Relaxed structures: P213 PdGa(100) on P63/m Nb3Se4(10-10)

3 cells of PdGa(100) on 2 of Nb3Se4(10-10), with [011] along [0001]; the film is strained by +0.4% and −3.0% in the plane and +1.5% along its normal. The learned potential PET-MAD placed the film on the substrate, for up to three pairs of terminations. DFT then relaxed up to 6 Å on each side of the interface, with the rest of the substrate held and the rest of the film rigid, and the same atoms of each slab alone.

The interface (30 Ga, 24 Nb, 30 Pd and 32 Se atoms), relaxed in r2SCAN+rVV10:
116
Lattice="-6.9392 0 0 -3.4696 -10.063 0 0 0 43.2" pbc="T T F"
Se -9.54 -8.203 7.384
Se -6.07 -8.203 7.384
Se -7.804 -5.091 7.707
Se -4.334 -5.091 7.707
Se -4.335 -1.363 7.907
Se -0.865 -1.363 7.907
Nb -6.068 -3.203 8.461
Nb -2.599 -3.203 8.461
Nb -7.805 -8.818 9.175
Nb -4.336 -8.818 9.175
Nb -6.073 -6.487 9.313
Nb -2.603 -6.487 9.313
Nb -4.336 -2.141 10.431
Nb -0.867 -2.141 10.431
Se -6.07 -4.046 10.843
Se -2.601 -4.046 10.843
Se -6.07 -0.082 10.757
Se -2.601 -0.082 10.757
Se -7.807 -7.118 11.13
Se -4.338 -7.118 11.13
Nb -7.807 -9.397 12.732
Nb -4.337 -9.397 12.732
Se -4.337 -1.917 13.137
Se -0.867 -1.917 13.137
Se -9.541 -8.146 14.182
Se -6.072 -8.146 14.182
Nb -6.072 -0.666 14.587
Nb -2.602 -0.666 14.587
Se -6.072 -3.022 16.095
Se -2.602 -3.022 16.095
Se -7.807 -6.136 16.618
Se -4.337 -6.136 16.618
Se -4.337 0 16.564
Se -0.867 0 16.564
Nb -9.541 -8.017 16.976
Nb -6.072 -8.017 16.976
Nb -7.807 -3.652 17.904
Nb -4.337 -3.652 17.904
Nb -6.072 -1.371 18.107
Nb -2.611 -1.368 18.118
Nb -7.822 -7.071 19.059
Nb -4.312 -7.077 19.065
Se -9.534 -8.968 19.408
Se -6.067 -8.944 19.422
Se -6.065 -5.045 19.464
Se -2.608 -5.03 19.461
Se -4.351 -2.01 19.922
Se -0.865 -1.998 19.913
Nb -4.342 -4.368 21.435
Nb -7.816 -4.343 21.398
Se -4.234 -6.966 21.948
Se -7.811 -6.947 21.878
Se -2.619 -3 22.739
Se -6.09 -3.077 22.825
Nb -6.054 -5.72 23.233
Nb -2.534 -5.509 23.311
Ga -8.026 -8.39 25.081
Pd -3.455 -0.675 25.119
Pd -3.443 -7.432 25.174
Pd -6.915 -3.959 25.16
Ga -1.077 -1.615 25.217
Ga -4.452 -4.991 25.259
Ga -5.121 -9.128 25.86
Ga -8.507 -5.766 25.942
Pd -6.187 -6.788 25.99
Ga -5.068 -2.371 25.987
Pd -2.683 -3.411 26.074
Pd -6.188 -0.06 26.051
Pd -7.189 -9.106 27.512
Ga -9.648 -8.114 27.589
Pd -3.693 -5.77 27.569
Ga -6.176 -4.758 27.573
Pd -7.177 -2.397 27.559
Ga -2.723 -1.382 27.59
Pd -4.462 -9.83 28.518
Ga -5.524 -7.444 28.461
Pd -7.918 -6.481 28.504
Ga -2.038 -4.082 28.488
Pd -4.442 -3.126 28.538
Ga -5.525 -0.717 28.485
Ga -7.922 -8.499 30.038
Pd -3.442 -7.479 29.974
Pd -6.899 -4.118 29.972
Ga -0.977 -1.792 30.045
Pd -3.441 -0.757 29.978
Ga -4.446 -5.152 30.052
Ga -5.086 -9.159 30.945
Ga -8.556 -5.804 30.945
Ga -5.086 -2.45 30.945
Pd -6.183 -6.766 31.008
Pd -2.713 -3.412 31.008
Pd -6.183 -0.058 31.008
Pd -7.206 -9.123 32.43
Pd -3.736 -5.769 32.43
Pd -7.206 -2.414 32.43
Ga -9.639 -8.083 32.511
Ga -6.169 -4.729 32.511
Ga -2.7 -1.374 32.511
Pd -4.462 -9.801 33.389
Ga -5.542 -7.428 33.418
Pd -7.932 -6.446 33.389
Ga -2.072 -4.074 33.418
Pd -4.462 -3.092 33.389
Ga -5.542 -0.72 33.418
Pd -3.43 -7.435 34.887
Pd -6.9 -4.081 34.887
Pd -3.43 -0.727 34.887
Ga -7.964 -8.484 35.106
Ga -4.494 -5.13 35.106
Ga -1.025 -1.776 35.106
Ga -5.181 -9.065 35.844
Pd -6.262 -6.769 35.784
Ga -8.65 -5.711 35.844
Pd -2.793 -3.414 35.784
Ga -5.181 -2.357 35.844
Pd -6.262 -0.06 35.784

The strained slab of P213 PdGa(100) alone (30 Ga and 30 Pd atoms), relaxed in r2SCAN+rVV10:
60
Lattice="-6.9392 0 0 -3.4696 -10.063 0 0 0 24" pbc="T T F"
Ga -8.019 -8.381 6.685
Pd -3.411 -7.353 6.705
Ga -4.549 -5.027 6.685
Pd -6.881 -3.999 6.705
Ga -1.08 -1.673 6.685
Pd -3.411 -0.645 6.705
Ga -5.053 -9.096 7.387
Ga -8.522 -5.742 7.389
Ga -5.053 -2.388 7.39
Pd -6.178 -6.784 7.54
Pd -2.709 -3.43 7.54
Pd -6.178 -0.075 7.54
Pd -7.173 -9.105 9.053
Ga -9.655 -8.113 9.098
Pd -3.703 -5.751 9.053
Ga -6.185 -4.758 9.098
Pd -7.173 -2.396 9.053
Ga -2.716 -1.404 9.098
Pd -4.455 -9.834 10.017
Ga -5.516 -7.434 9.97
Pd -7.925 -6.479 10.017
Ga -2.047 -4.08 9.97
Pd -4.455 -3.125 10.017
Ga -5.517 -0.725 9.97
Ga -7.916 -8.508 11.541
Pd -3.441 -7.481 11.48
Ga -4.447 -5.154 11.541
Pd -6.91 -4.127 11.48
Ga -0.977 -1.799 11.541
Pd -3.441 -0.772 11.48
Ga -5.086 -9.166 12.444
Ga -8.556 -5.812 12.444
Ga -5.086 -2.458 12.444
Pd -6.183 -6.774 12.507
Pd -2.713 -3.42 12.507
Pd -6.183 -0.065 12.507
Pd -7.205 -9.131 13.929
Pd -3.736 -5.776 13.929
Pd -7.205 -2.422 13.929
Ga -9.639 -8.09 14.01
Ga -6.169 -4.736 14.01
Ga -2.7 -1.382 14.01
Pd -4.462 -9.808 14.888
Ga -5.542 -7.436 14.917
Pd -7.931 -6.454 14.888
Ga -2.072 -4.082 14.917
Pd -4.462 -3.099 14.888
Ga -5.542 -0.727 14.917
Pd -3.43 -7.443 16.386
Pd -6.899 -4.089 16.386
Pd -3.43 -0.734 16.386
Ga -7.964 -8.492 16.605
Ga -4.494 -5.138 16.605
Ga -1.024 -1.783 16.605
Ga -5.18 -9.073 17.343
Pd -6.262 -6.776 17.283
Ga -8.65 -5.719 17.343
Pd -2.792 -3.422 17.283
Ga -5.18 -2.364 17.343
Pd -6.262 -0.068 17.283

The interface (30 Ga, 24 Nb, 30 Pd and 32 Se atoms), relaxed in r2SCAN+rVV10:
116
Lattice="-6.9392 0 0 -3.4696 -10.063 0 0 0 43.2" pbc="T T F"
Nb -7.804 -4.464 7.323
Nb -4.335 -4.464 7.323
Se -7.801 -6.939 7.475
Se -4.332 -6.939 7.475
Se -6.073 -3.061 8.604
Se -2.603 -3.061 8.604
Nb -6.066 -5.701 9.011
Nb -2.596 -5.701 9.011
Se -9.541 -8.035 10.526
Se -6.071 -8.035 10.526
Se -7.804 -5.017 11.004
Se -4.335 -5.017 11.004
Se -4.337 -1.09 11.07
Se -0.868 -1.09 11.07
Nb -6.073 -2.968 11.424
Nb -2.603 -2.968 11.424
Nb -7.805 -8.666 12.335
Nb -4.336 -8.666 12.335
Nb -6.072 -6.411 12.563
Nb -2.602 -6.411 12.563
Nb -4.337 -2.046 13.49
Nb -0.867 -2.046 13.49
Se -6.072 -3.927 13.849
Se -2.602 -3.927 13.849
Se -6.072 0 13.902
Se -2.602 0 13.902
Se -7.807 -7.041 14.371
Se -4.337 -7.041 14.371
Nb -7.807 -9.397 15.88
Nb -4.337 -9.397 15.88
Se -4.337 -1.917 16.284
Se -0.867 -1.917 16.284
Se -9.541 -8.146 17.33
Se -6.072 -8.146 17.33
Nb -6.072 -0.666 17.735
Nb -2.602 -0.666 17.735
Se -6.053 -3.018 19.283
Se -2.582 -2.986 19.254
Se -7.792 -10.016 19.701
Se -4.34 -10.019 19.691
Se -7.792 -6.093 19.705
Se -4.308 -6.081 19.713
Nb -9.53 -7.97 20.082
Nb -6.039 -7.957 20.099
Nb -7.84 -3.692 21.069
Nb -4.267 -3.707 21.057
Nb -6.094 -1.306 21.21
Nb -2.589 -1.317 21.241
Nb -7.802 -6.968 22.123
Nb -4.292 -6.995 22.136
Se -9.499 -8.883 22.531
Se -6.06 -8.85 22.616
Se -6.035 -5 22.646
Se -2.546 -5.036 22.735
Se -4.372 -1.997 22.932
Se -0.871 -1.993 22.997
Pd -5.147 -8.816 25.142
Pd -8.641 -5.545 25.112
Ga -2.765 -7.86 25.224
Ga -6.207 -4.495 25.154
Pd -5.039 -2.146 25.323
Ga -2.729 -1.071 25.364
Ga -6.792 -7.085 25.951
Pd -4.433 -6.124 26.12
Ga -3.268 -3.819 26.076
Pd -7.863 -2.76 26.076
Ga -6.736 -0.377 26.058
Pd -7.876 -9.434 26.208
Pd -8.878 -7.092 27.577
Ga -7.881 -4.773 27.62
Pd -5.407 -3.773 27.586
Pd -1.889 -0.381 27.625
Ga -4.414 -8.113 27.655
Ga -4.42 -1.399 27.741
Ga -7.205 -2.087 28.542
Pd -9.616 -9.711 28.649
Ga -7.223 -8.748 28.586
Pd -6.16 -6.374 28.607
Ga -3.757 -5.435 28.561
Pd -2.667 -3.018 28.62
Pd -8.61 -5.382 30.039
Pd -5.137 -8.734 30.058
Ga -2.675 -7.691 30.126
Ga -6.152 -4.357 30.113
Pd -5.148 -2.044 30.075
Ga -2.67 -0.993 30.119
Ga -6.786 -7.053 31.028
Ga -3.317 -3.699 31.028
Ga -6.786 -0.344 31.028
Pd -7.883 -9.445 31.091
Pd -4.413 -6.091 31.091
Pd -0.943 -2.737 31.091
Pd -8.905 -7.088 32.513
Pd -5.436 -3.734 32.513
Pd -1.966 -0.38 32.513
Ga -4.4 -8.129 32.594
Ga -7.869 -4.774 32.594
Ga -4.399 -1.42 32.594
Pd -9.631 -9.765 33.472
Ga -7.241 -8.783 33.501
Pd -6.162 -6.411 33.472
Ga -3.772 -5.429 33.501
Pd -2.692 -3.057 33.472
Ga -7.241 -2.074 33.501
Pd -5.13 -8.776 34.97
Pd -8.599 -5.422 34.97
Pd -5.13 -2.067 34.97
Ga -2.724 -7.727 35.189
Ga -6.194 -4.373 35.189
Ga -2.724 -1.019 35.189
Pd -7.962 -9.443 35.867
Ga -6.88 -7.146 35.927
Pd -4.492 -6.089 35.867
Ga -3.411 -3.792 35.927
Pd -1.023 -2.734 35.867
Ga -6.88 -0.437 35.927
